Relaxed structures from a DFT study of Cu on Ge's site at the 30° Shockley partial in Ge (Fd-3m)

They can include metastable forms and reference structures, such as a clean host or a free molecule. Learned potentials proposed many of the starting structures, and made any amorphous part.

The defect in the dipole's cell (CuGe575, charge -1), relaxed in r2SCAN:
576
Lattice="21.4749 -19.7064 0.976 20.3655 19.7064 -0.8394 0 0 16.0607" pbc="T T T"
Ge 12.51 9.42 -0.34
Ge 28.777 10.252 -0.298
Ge 17.228 6.152 -0.16
Ge 26.482 6.972 -0.202
Ge 26.481 9.424 -0.206
Ge 14.849 10.224 -0.21
Ge 14.892 12.694 -0.183
Ge 21.939 2.872 -0.054
Ge 17.279 3.693 -0.095
Ge 24.242 3.697 -0.09
Ge 24.173 6.153 -0.136
Ge 19.549 6.97 -0.128
Ge 19.539 9.432 -0.129
Ge 21.881 10.198 -0.149
Ge 21.853 12.662 -0.1
Ge 17.24 13.492 -0.103
Ge 24.166 13.498 -0.133
Ge 24.207 15.958 -0.071
Ge 17.29 15.956 -0.032
Ge 19.632 16.777 -0.003
Ge 19.747 -0.412 0.085
Ge 15.2 0.407 0.072
Ge 22.044 0.413 0.061
Ge 12.936 -0.429 0.153
Ge 12.971 -2.9 0.285
Ge 26.891 -2.858 0.268
Ge 29.331 -6.947 0.426
Ge 10.748 -6.303 0.456
Ge 31.668 -6.092 0.53
Ge 10.743 -3.896 0.457
Ge 31.671 -3.595 0.467
Ge 8.412 -7.023 0.583
Ge 6.141 -2.9 0.704
Ge 34.044 -2.839 0.885
Ge 6.205 -0.413 0.878
Ge 3.947 0.423 0.98
Ge 41.3 -0.448 1.124
Ge 39.014 0.402 1.179
Ge 4.235 2.883 1.208
Ge 6.602 3.688 1.283
Ge 34.263 -0.39 1.352
Ge 6.648 6.156 1.37
Ge 34.562 3.766 1.497
Ge 34.581 6.206 1.539
Ge 8.997 6.94 1.581
Ge 11.348 10.266 1.643
Ge 32.255 3.001 1.717
Ge 13.709 6.134 1.744
Ge 29.946 7.017 1.667
Ge 29.934 9.456 1.692
Ge 9.601 -0.655 1.792
Ge 11.433 2.808 1.752
Ge 13.75 3.669 1.83
Ge 27.65 6.169 1.801
Ge 16.032 6.955 1.83
Ge 23.015 7.033 1.848
Ge 16.038 9.419 1.803
Ge 25.263 10.205 1.78
Ge 18.459 2.871 1.938
Ge 25.408 2.883 1.924
Ge 20.769 3.704 1.939
Ge 27.703 3.713 1.855
Ge 20.714 6.165 1.898
Ge 22.924 9.502 1.948
Ge 18.378 10.188 1.911
Ge 18.406 12.655 1.905
Ge 25.315 12.661 1.855
Ge 30.09 -0.391 2.016
Ge 25.55 0.423 2.017
Ge 20.747 13.442 1.961
Ge 20.771 15.925 2.001
Ge 23.078 16.795 1.961
Ge 16.287 -0.417 2.134
Ge 23.251 -0.409 2.058
Ge 11.748 0.382 2.134
Ge 18.587 0.415 2.089
Ge 18.768 -16.827 2.198
Ge 21.088 -15.992 2.177
Ge 21.07 -3.686 2.209
Ge 16.422 -2.874 2.224
Ge 23.382 -2.866 2.213
Ge 21.139 -13.53 2.253
Ge 16.525 -12.69 2.309
Ge 23.465 -12.71 2.267
Ge 16.526 -10.238 2.334
Ge 23.482 -10.246 2.298
Ge 18.837 -9.42 2.295
Ge 25.811 -9.432 2.346
Ge 18.815 -6.964 2.28
Ge 25.801 -6.966 2.324
Ge 14.172 -6.166 2.346
Ge 21.128 -6.144 2.269
Ge 14.129 -3.711 2.291
Ge 28.087 -3.677 2.319
Ge 28.13 -6.145 2.406
Ge 9.582 -3.012 2.431
Ge 30.408 -2.818 2.399
Ge 32.241 0.644 2.357
Ge 30.494 -10.279 2.511
Ge 11.89 -9.461 2.454
Ge 11.881 -7.021 2.478
Ge 32.849 -6.954 2.573
Ge 7.248 -6.221 2.606
Ge 7.28 -3.782 2.656
Ge 35.201 -6.175 2.788
Ge 7.581 0.379 2.799
Ge 35.244 -3.707 2.874
Ge 37.615 -2.91 2.956
Ge 2.833 -0.434 2.981
Ge 0.548 0.408 3.046
Ge 37.894 -0.45 3.179
Ge 35.639 0.394 3.276
Ge 7.803 2.826 3.271
Ge 35.698 2.881 3.45
Ge 10.177 6.081 3.625
Ge 33.424 7.012 3.566
Ge 10.173 3.585 3.686
Ge 31.095 3.889 3.69
Ge 31.084 6.296 3.687
Ge 12.511 6.937 3.726
Ge 12.52 9.422 3.68
Ge 28.761 10.235 3.727
Ge 26.48 6.989 3.812
Ge 26.438 9.443 3.799
Ge 14.86 10.228 3.804
Cu 21.825 10.227 3.836
Ge 14.889 12.701 3.833
Ge 14.94 2.843 3.882
Ge 28.862 2.898 3.86
Ge 17.257 3.67 3.922
Ge 24.241 3.718 3.926
Ge 17.204 6.122 3.85
Ge 24.163 6.184 3.858
Ge 19.495 6.983 3.875
Ge 19.667 9.431 3.882
Ge 21.941 12.544 3.944
Ge 17.235 13.495 3.904
Ge 24.169 13.533 3.866
Ge 24.248 15.986 3.938
Ge 28.904 0.426 3.995
Ge 21.945 2.878 3.955
Ge 17.277 15.959 3.988
Ge 19.616 16.785 4.007
Ge 19.795 -0.407 4.087
Ge 26.638 -0.407 4.076
Ge 15.067 0.395 4.122
Ge 22.092 0.419 4.062
Ge 22.222 -16.823 4.179
Ge 17.636 -15.989 4.229
Ge 24.56 -15.99 4.199
Ge 17.596 -3.693 4.232
Ge 24.561 -3.691 4.245
Ge 19.898 -2.865 4.205
Ge 12.762 -0.463 4.233
Ge 17.672 -13.528 4.296
Ge 24.62 -13.527 4.279
Ge 19.987 -12.705 4.269
Ge 26.96 -12.715 4.343
Ge 19.995 -10.244 4.299
Ge 15.366 -9.423 4.35
Ge 22.315 -9.426 4.302
Ge 15.346 -6.972 4.341
Ge 22.295 -6.966 4.286
Ge 24.617 -6.152 4.315
Ge 17.652 -6.148 4.288
Ge 12.968 -2.908 4.309
Ge 26.876 -2.858 4.285
Ge 13.066 -10.263 4.429
Ge 26.987 -10.244 4.368
Ge 29.338 -6.948 4.44
Ge 29.326 -9.433 4.49
Ge 10.695 -6.177 4.482
Ge 31.678 -6.097 4.539
Ge 10.681 -3.714 4.491
Ge 31.69 -3.603 4.475
Ge 8.401 -7.023 4.598
Ge 6.196 -2.911 4.707
Ge 6.411 -0.449 4.825
Ge 34.081 -2.862 4.88
Ge 4.102 0.403 4.943
Ge 32.311 0.637 4.924
Ge 41.233 -0.443 5.178
Ge 4.257 2.874 5.211
Ge 34.447 -0.428 5.257
Ge 38.945 0.402 5.25
Ge 6.617 3.678 5.279
Ge 6.658 6.149 5.375
Ge 34.585 3.775 5.477
Ge 34.589 6.212 5.547
Ge 32.288 2.99 5.596
Ge 9.002 6.938 5.591
Ge 29.941 7.021 5.733
Ge 29.932 9.459 5.727
Ge 11.347 10.268 5.657
Ge 11.402 2.792 5.784
Ge 13.699 6.122 5.769
Ge 27.644 6.171 5.813
Ge 16.027 6.949 5.839
Ge 16.027 9.416 5.831
Ge 22.894 9.536 5.777
Ge 18.365 10.19 5.823
Ge 25.252 10.221 5.825
Ge 30.264 -0.365 5.922
Ge 18.463 2.871 5.945
Ge 25.402 2.884 5.939
Ge 13.734 3.651 5.851
Ge 20.771 3.702 5.949
Ge 27.697 3.716 5.863
Ge 20.707 6.162 5.868
Ge 22.997 7.05 5.851
Ge 18.41 12.658 5.897
Ge 25.313 12.673 5.852
Ge 20.741 13.491 5.879
Ge 20.769 15.957 5.997
Ge 23.088 16.805 5.96
Ge 16.325 -0.419 6.098
Ge 23.223 -0.41 6.105
Ge 18.615 0.416 6.073
Ge 25.512 0.424 6.078
Ge 18.756 -16.827 6.222
Ge 21.079 -15.989 6.199
Ge 21.067 -3.687 6.226
Ge 16.427 -2.875 6.232
Ge 23.377 -2.867 6.23
Ge 21.135 -13.528 6.27
Ge 16.531 -12.686 6.316
Ge 23.461 -12.703 6.286
Ge 16.528 -10.235 6.346
Ge 23.483 -10.24 6.314
Ge 18.839 -9.419 6.311
Ge 18.813 -6.963 6.3
Ge 25.809 -6.958 6.338
Ge 21.126 -6.145 6.287
Ge 14.136 -3.715 6.313
Ge 28.104 -3.66 6.328
Ge 11.572 0.356 6.257
Ge 11.89 -9.465 6.439
Ge 25.814 -9.425 6.363
Ge 11.885 -7.027 6.44
Ge 14.178 -6.169 6.354
Ge 28.142 -6.133 6.415
Ge 30.439 -2.801 6.398
Ge 30.495 -10.281 6.526
Ge 32.844 -6.952 6.593
Ge 7.247 -6.222 6.632
Ge 9.551 -2.999 6.584
Ge 7.258 -3.786 6.703
Ge 35.193 -6.169 6.808
Ge 35.231 -3.697 6.908
Ge 2.904 -0.426 6.94
Ge 7.394 0.419 6.93
Ge 37.594 -2.898 6.977
Ge 0.615 0.411 7.013
Ge 37.744 -0.427 7.244
Ge 9.53 -0.647 7.26
Ge 7.766 2.849 7.309
Ge 35.442 0.443 7.359
Ge 35.655 2.911 7.474
Ge 10.166 6.086 7.646
Ge 33.429 7.011 7.578
Ge 10.153 3.592 7.709
Ge 31.153 3.703 7.687
Ge 31.133 6.166 7.69
Ge 12.502 6.938 7.743
Ge 12.508 9.422 7.699
Ge 28.764 10.255 7.741
Ge 26.475 6.976 7.826
Ge 26.458 9.427 7.811
Ge 14.846 10.228 7.818
Ge 14.892 12.697 7.841
Ge 29.072 0.45 7.946
Ge 14.965 2.856 7.894
Ge 28.862 2.899 7.865
Ge 17.278 3.693 7.933
Ge 24.236 3.71 7.935
Ge 17.228 6.152 7.862
Ge 24.16 6.173 7.857
Ge 19.548 6.972 7.882
Ge 19.525 9.435 7.868
Ge 21.86 10.226 7.878
Ge 21.84 12.688 7.92
Ge 17.239 13.499 7.894
Ge 24.161 13.505 7.875
Ge 21.938 2.871 7.968
Ge 17.289 15.963 7.989
Ge 24.206 15.964 7.955
Ge 19.625 16.803 8.012
Ge 19.747 -0.411 8.115
Ge 26.763 -0.405 8.054
Ge 15.199 0.407 8.103
Ge 22.045 0.413 8.091
Ge 22.236 -16.821 8.185
Ge 17.615 -15.989 8.249
Ge 24.573 -15.991 8.202
Ge 17.588 -3.692 8.25
Ge 19.891 -2.868 8.222
Ge 12.935 -0.429 8.184
Ge 17.662 -13.528 8.313
Ge 24.627 -13.529 8.286
Ge 19.98 -12.706 8.286
Ge 19.996 -10.245 8.313
Ge 22.316 -9.425 8.318
Ge 22.301 -6.963 8.3
Ge 17.641 -6.149 8.306
Ge 24.624 -6.146 8.328
Ge 24.568 -3.684 8.257
Ge 12.971 -2.901 8.318
Ge 26.891 -2.859 8.296
Ge 26.966 -12.723 8.353
Ge 13.049 -10.247 8.443
Ge 26.988 -10.249 8.381
Ge 15.361 -9.43 8.365
Ge 15.335 -6.978 8.359
Ge 29.325 -9.433 8.504
Ge 29.332 -6.948 8.456
Ge 10.749 -6.303 8.49
Ge 10.743 -3.896 8.49
Ge 31.671 -3.596 8.496
Ge 8.412 -7.02 8.611
Ge 31.669 -6.093 8.558
Ge 6.141 -2.897 8.73
Ge 34.045 -2.839 8.912
Ge 6.205 -0.411 8.909
Ge 3.948 0.428 9.011
Ge 41.297 -0.43 9.148
Ge 39.011 0.411 9.207
Ge 4.233 2.886 9.238
Ge 6.601 3.689 9.315
Ge 34.263 -0.39 9.381
Ge 6.647 6.156 9.402
Ge 34.563 3.766 9.525
Ge 34.583 6.205 9.568
Ge 8.995 6.941 9.613
Ge 32.256 2.999 9.745
Ge 29.95 7.014 9.694
Ge 29.942 9.454 9.717
Ge 11.342 10.267 9.675
Ge 9.6 -0.655 9.826
Ge 11.435 2.811 9.784
Ge 13.713 6.139 9.777
Ge 27.655 6.164 9.821
Ge 16.029 9.425 9.838
Ge 25.309 10.227 9.838
Ge 25.41 2.877 9.943
Ge 13.755 3.672 9.861
Ge 27.705 3.708 9.882
Ge 20.708 6.148 9.903
Ge 16.042 6.96 9.855
Ge 23.023 6.965 9.888
Ge 22.994 9.419 9.889
Ge 18.361 10.23 9.88
Ge 18.379 12.693 9.92
Ge 25.307 12.679 9.868
Ge 20.705 13.517 9.938
Ge 30.091 -0.392 10.045
Ge 25.551 0.418 10.041
Ge 18.458 2.869 9.965
Ge 20.77 3.69 9.968
Ge 20.752 15.975 10.017
Ge 23.076 16.802 9.987
Ge 23.252 -0.411 10.087
Ge 18.587 0.413 10.121
Ge 18.765 -16.821 10.228
Ge 21.087 -15.99 10.206
Ge 21.07 -3.687 10.239
Ge 23.383 -2.867 10.243
Ge 16.288 -0.417 10.164
Ge 11.749 0.383 10.164
Ge 21.139 -13.53 10.282
Ge 16.526 -12.691 10.337
Ge 23.464 -12.709 10.297
Ge 23.481 -10.246 10.328
Ge 18.84 -9.421 10.323
Ge 18.816 -6.965 10.31
Ge 21.129 -6.145 10.299
Ge 14.131 -3.711 10.322
Ge 28.087 -3.678 10.348
Ge 16.423 -2.874 10.256
Ge 16.529 -10.239 10.361
Ge 25.81 -9.431 10.375
Ge 25.801 -6.966 10.354
Ge 14.175 -6.166 10.377
Ge 28.13 -6.145 10.435
Ge 30.408 -2.819 10.428
Ge 32.242 0.642 10.386
Ge 30.489 -10.278 10.545
Ge 11.897 -9.461 10.483
Ge 11.884 -7.022 10.509
Ge 9.581 -3.012 10.464
Ge 32.848 -6.952 10.603
Ge 7.251 -6.22 10.638
Ge 7.276 -3.781 10.684
Ge 35.2 -6.171 10.813
Ge 7.578 0.374 10.833
Ge 35.243 -3.704 10.903
Ge 37.614 -2.906 10.979
Ge 2.832 -0.43 11.012
Ge 0.547 0.414 11.076
Ge 37.895 -0.446 11.207
Ge 35.638 0.395 11.306
Ge 7.801 2.823 11.304
Ge 35.697 2.882 11.48
Ge 33.427 7.01 11.595
Ge 10.171 3.584 11.717
Ge 31.097 3.886 11.719
Ge 10.176 6.081 11.656
Ge 31.087 6.293 11.715
Ge 12.514 9.423 11.712
Ge 12.511 6.938 11.757
Ge 26.5 6.972 11.842
Ge 26.477 9.425 11.836
Ge 14.853 10.236 11.836
Ge 28.789 10.236 11.756
Ge 14.951 2.857 11.914
Ge 28.866 2.895 11.888
Ge 17.219 6.145 11.883
Ge 24.193 6.142 11.894
Ge 19.543 6.96 11.909
Ge 19.522 9.421 11.897
Ge 21.846 10.233 11.891
Ge 14.878 12.708 11.865
Ge 21.856 12.692 11.935
Ge 17.22 13.509 11.933
Ge 24.178 13.507 11.899
Ge 28.905 0.423 12.024
Ge 21.947 2.87 11.986
Ge 17.273 3.684 11.952
Ge 24.252 3.688 11.953
Ge 17.271 15.971 12.019
Ge 24.225 15.968 11.966
Ge 19.608 16.802 12.041
Ge 19.795 -0.41 12.117
Ge 26.639 -0.41 12.103
Ge 22.093 0.414 12.093
Ge 22.22 -16.82 12.208
Ge 24.559 -15.989 12.229
Ge 19.899 -2.866 12.235
Ge 15.075 0.404 12.152
Ge 17.634 -15.985 12.26
Ge 17.671 -13.526 12.327
Ge 24.619 -13.527 12.309
Ge 19.987 -12.706 12.3
Ge 19.995 -10.245 12.329
Ge 22.315 -9.427 12.333
Ge 22.295 -6.967 12.317
Ge 24.617 -6.152 12.345
Ge 17.654 -6.149 12.319
Ge 17.597 -3.694 12.263
Ge 24.562 -3.692 12.275
Ge 12.972 -2.903 12.339
Ge 26.877 -2.86 12.314
Ge 12.768 -0.455 12.262
Ge 26.957 -12.714 12.374
Ge 26.982 -10.243 12.398
Ge 15.373 -9.424 12.378
Ge 15.349 -6.973 12.372
Ge 13.074 -10.265 12.456
Ge 29.32 -9.431 12.521
Ge 29.337 -6.947 12.471
Ge 10.699 -6.175 12.513
Ge 10.684 -3.712 12.521
Ge 31.689 -3.602 12.506
Ge 8.404 -7.022 12.629
Ge 31.678 -6.096 12.57
Ge 6.184 -2.929 12.738
Ge 34.081 -2.861 12.911
Ge 6.401 -0.462 12.854
Ge 4.099 0.404 12.974
Ge 32.312 0.636 12.954
Ge 41.228 -0.432 13.209
Ge 4.255 2.874 13.24
Ge 34.449 -0.426 13.288
Ge 38.941 0.407 13.281
Ge 6.614 3.678 13.308
Ge 6.656 6.149 13.404
Ge 34.585 3.774 13.509
Ge 32.288 2.99 13.628
Ge 34.589 6.212 13.579
Ge 9 6.939 13.621
Ge 11.341 10.269 13.688
Ge 11.404 2.793 13.814
Ge 13.702 6.126 13.797
Ge 29.949 7.019 13.762
Ge 29.952 9.456 13.757
Ge 13.737 3.654 13.882
Ge 27.702 3.709 13.893
Ge 20.713 6.149 13.927
Ge 27.654 6.164 13.852
Ge 16.035 6.951 13.877
Ge 23.029 6.959 13.901
Ge 16.029 9.418 13.855
Ge 22.996 9.412 13.883
Ge 18.365 10.221 13.913
Ge 25.311 10.218 13.856
Ge 18.386 12.684 13.937
Ge 25.304 12.669 13.899
Ge 30.264 -0.365 13.953
Ge 18.464 2.87 13.98
Ge 25.41 2.872 13.974
Ge 20.774 3.691 13.983
Ge 20.714 13.503 13.959
Ge 20.765 15.963 14.026
Ge 23.089 16.8 13.997
Ge 16.326 -0.419 14.129
Ge 23.224 -0.412 14.137
Ge 18.615 0.414 14.102
Ge 25.515 0.415 14.109
Ge 21.078 -15.992 14.231
Ge 18.753 -16.824 14.253
Ge 21.134 -13.53 14.303
Ge 16.531 -12.687 14.348
Ge 23.46 -12.704 14.317
Ge 23.481 -10.241 14.346
Ge 18.84 -9.42 14.342
Ge 18.813 -6.964 14.331
Ge 21.126 -6.146 14.318
Ge 14.137 -3.714 14.342
Ge 21.067 -3.688 14.257
Ge 16.428 -2.875 14.261
Ge 23.377 -2.868 14.262
Ge 11.574 0.357 14.287
Ge 16.528 -10.236 14.379
Ge 25.811 -9.424 14.394
Ge 25.808 -6.957 14.369
Ge 14.18 -6.168 14.383
Ge 28.141 -6.132 14.447
Ge 28.104 -3.658 14.36
Ge 30.439 -2.801 14.429
Ge 11.904 -9.465 14.466
Ge 11.889 -7.028 14.471
Ge 30.49 -10.281 14.555
Ge 32.842 -6.951 14.625
Ge 9.548 -3.001 14.612
Ge 7.244 -6.228 14.662
Ge 7.253 -3.791 14.735
Ge 35.191 -6.167 14.846
Ge 35.23 -3.696 14.941
Ge 37.594 -2.9 15.014
Ge 2.901 -0.431 14.967
Ge 0.613 0.406 15.048
Ge 7.391 0.411 14.956
Ge 9.529 -0.648 15.286
Ge 37.744 -0.428 15.276
Ge 7.763 2.844 15.335
Ge 35.443 0.443 15.391
Ge 35.654 2.911 15.506
Ge 33.429 7.012 15.61
Ge 10.151 3.589 15.738
Ge 31.153 3.703 15.719
Ge 10.164 6.083 15.673
Ge 31.133 6.167 15.725
Ge 12.501 6.936 15.772
Ge 14.966 2.856 15.926
Ge 28.863 2.899 15.901
Ge 29.073 0.451 15.978
Ge 26.763 -0.404 16.089
Ge 22.236 -16.825 16.218
Ge 24.573 -15.994 16.234
Ge 17.615 -15.99 16.282
Ge 17.661 -13.529 16.346
Ge 24.626 -13.53 16.317
Ge 19.98 -12.707 16.318
Ge 19.995 -10.245 16.346
Ge 22.315 -9.425 16.35
Ge 22.3 -6.963 16.332
Ge 17.641 -6.149 16.336
Ge 17.588 -3.691 16.28
Ge 24.568 -3.684 16.288
Ge 19.89 -2.868 16.251
Ge 26.966 -12.723 16.383
Ge 26.987 -10.249 16.411
Ge 15.361 -9.43 16.397
Ge 15.335 -6.978 16.39
Ge 24.623 -6.146 16.359
Ge 13.049 -10.246 16.477
Ge 29.325 -9.433 16.535
